Relaxed crystal structures

BaCu5P3 (Cmcm), relaxed in r2SCAN:
{"group": "Cmcm", "cell": {"a": 3.858, "b": 12.187, "c": 11.966}, "sites": [["Ba", "4c", 0, 0.1665, 0.25], ["Cu", "4a", 0, 0, 0], ["Cu", "8f", 0, 0.1899, 0.565], ["Cu", "8f", 0, 0.4467, 0.1459], ["P", "4c", 0, 0.8866, 0.25], ["P", "8f", 0, 0.3789, 0.5397]]}

La3Ni2Zn (P21/c), relaxed in r2SCAN:
{"group": "P2_1/c", "cell": {"a": 9.359, "b": 7.115, "c": 9.514, "beta": 119.08}, "sites": [["La", "4e", 0.0864, 0.1481, 0.4], ["La", "4e", 0.2625, 0.545, 0.6772], ["La", "4e", 0.3211, 0.0215, 0.8072], ["Ni", "4e", 0.1051, 0.7266, 0.9246], ["Ni", "4e", 0.4279, 0.2424, 0.5944], ["Zn", "4e", 0.4128, 0.6321, 0.0479]]}

ZrNi2Si3 (I4/mmm), relaxed in r2SCAN:
{"group": "I4/mmm", "cell": {"a": 3.783, "c": 23.367}, "sites": [["Zr", "4e", 0, 0, 0.1497], ["Ni", "4d", 0, 0.5, 0.25], ["Ni", "4e", 0, 0, 0.4004], ["Si", "4e", 0, 0, 0.3046], ["Si", "8g", 0, 0.5, 0.0504]]}

SrInAs (Pnma), relaxed in r2SCAN:
{"group": "Pnma", "cell": {"a": 7.679, "b": 4.864, "c": 9.452}, "sites": [["Sr", "4c", 0.1325, 0.25, 0.1632], ["In", "4c", 0.4886, 0.25, 0.9235], ["As", "4c", 0.1486, 0.25, 0.8284]]}

SrInAs (P4/nmm), relaxed in r2SCAN:
{"group": "P4/nmm", "origin": 2, "cell": {"a": 4.435, "c": 9.391}, "sites": [["In", "2c", 0.25, 0.25, 0.0584], ["As", "2c", 0.25, 0.25, 0.3294], ["Sr", "2c", 0.25, 0.25, 0.6643]]}

Ho6CoSb2 (P-62m), relaxed in r2SCAN:
{"group": "P-62m", "cell": {"a": 8.176, "c": 4.083}, "sites": [["Ho", "3f", 0.3986, 0, 0], ["Ho", "3g", 0.7623, 0, 0.5], ["Co", "1a", 0, 0, 0], ["Sb", "2d", "1/3", "2/3", 0.5]]}

SmCu4Be (P-6m2), relaxed in r2SCAN:
{"group": "P-6m2", "cell": {"a": 5.108, "c": 3.805}, "sites": [["Sm", "1a", 0, 0, 0], ["Cu", "1c", "1/3", "2/3", 0], ["Cu", "3k", 0.5048, 0.4952, 0.5], ["Be", "1e", "2/3", "1/3", 0]]}
